Relaxed point defects in Mn6Zn2Sb16O33 (P1)

Each is one defect in a periodic cell, named by the atoms that it adds and removes. Nearby atoms may have rearranged, and its site needn't be the most stable one. Unless it was free, the lattice is the bulk crystal's, which may come from another functional.

One O vacancy (Mn12O65Sb32Zn4), relaxed in r2SCAN+U:
113
Lattice="8.9091 -8.4667 0.0085 8.9745 8.4521 0.0026 9.0566 16.8943 12.0262" pbc="T T T"
Sb 10.489 -6.954 0.03
O 10.249 -5.02 0.007
O 7.596 -3.426 0.025
Sb 11.815 -2.527 0.015
O 3.235 -0.798 0.016
O 12.127 -0.556 0.029
O 14.638 0.82 0.013
Sb 5.951 2.726 0.016
Sb 15.004 2.751 0.03
O 7.713 5.092 0.016
Sb 10.804 1.407 0.06
O 9.339 0.319 0.219
Mn 8.945 -4.186 1.508
O 10.495 -2.563 1.508
O 5.994 -1.537 1.525
O 14.991 -1.522 1.514
Zn 4.461 -0.006 1.505
Zn 13.513 0.035 1.549
O 2.928 1.551 1.506
O 16.357 2.631 1.505
O 7.287 2.704 1.516
Mn 8.968 4.17 1.489
O 10.597 5.736 1.498
O 11.996 1.607 1.593
O 12.525 -1.143 2.934
Sb 10.584 -1.261 3.033
O 14.378 1.189 3.009
Sb 7.285 1.321 2.961
Sb 16.309 1.322 3.024
O 9.899 3.006 3.017
O 18.832 3.013 2.997
O 8.07 5.449 2.987
O 16.992 5.469 3.02
Sb 6.142 5.581 2.983
Sb 15.058 5.576 3.005
Sb 10.622 7.099 2.976
O 12.55 7.256 2.971
O 14.323 9.635 2.964
Sb 11.855 11.336 3.002
Sb 11.822 2.94 3.101
Mn 13.437 -0.007 4.519
O 7.362 2.659 4.482
O 16.355 2.651 4.527
Mn 8.952 4.224 4.506
Mn 17.924 4.243 4.502
O 10.562 5.796 4.508
O 19.537 5.788 4.491
O 6.081 6.886 4.511
O 14.991 6.872 4.54
Mn 13.448 8.45 4.512
O 11.881 10.009 4.509
O 11.876 1.57 4.556
Sb 15.018 2.737 6.029
O 10.253 3.416 6.022
O 16.642 5.045 6.032
Sb 11.885 5.699 6.022
Sb 7.408 6.976 6.018
Sb 16.351 6.97 6.012
O 12.179 7.622 6.045
O 21.117 7.617 6.021
O 5.813 9.282 6.025
O 14.752 9.276 6.017
Sb 10.563 9.948 6.018
Sb 15.053 11.198 6.022
O 10.286 11.873 6.016
O 16.678 13.504 6.031
Sb 11.917 14.16 6.017
Sb 19.509 9.942 6.054
O 15.052 6.899 7.544
Mn 13.482 8.453 7.537
O 11.924 10.038 7.498
O 20.851 10.021 7.539
O 16.387 11.105 7.53
Mn 8.994 12.686 7.535
O 10.603 14.244 7.541
O 15.047 15.345 7.514
Mn 13.487 16.906 7.535
O 7.396 11.118 7.558
Mn 17.963 12.699 7.556
O 19.582 14.237 7.573
Sb 16.339 9.776 9.034
O 9.92 11.446 9.013
Sb 11.844 11.357 8.996
Sb 15.089 14.004 9.01
Sb 19.629 15.635 9.026
Sb 15.099 5.571 9.052
O 14.405 9.646 9.064
Sb 20.813 11.321 9.069
O 18.882 11.469 9.053
O 8.119 13.905 9.063
O 17.025 13.912 9.05
Sb 10.66 15.553 9.067
O 12.587 15.711 9.068
O 21.568 15.736 9.12
O 14.371 18.083 9.085
Sb 16.304 18.231 9.071
O 20.92 18.403 10.446
O 16.406 11.09 10.547
Mn 17.976 12.705 10.548
O 14.954 15.291 10.527
Zn 13.488 16.887 10.535
Zn 22.538 16.925 10.523
O 11.941 18.425 10.527
O 16.329 19.599 10.529
O 10.645 14.198 10.553
O 19.522 14.355 10.567
O 24.011 15.359 10.556
Mn 17.997 21.07 10.555
Sb 12.019 14.173 12.022
Sb 16.354 15.418 11.997
Sb 25.375 15.437 12.032
O 14.689 17.7 12.026
O 19.294 20.142 12.024
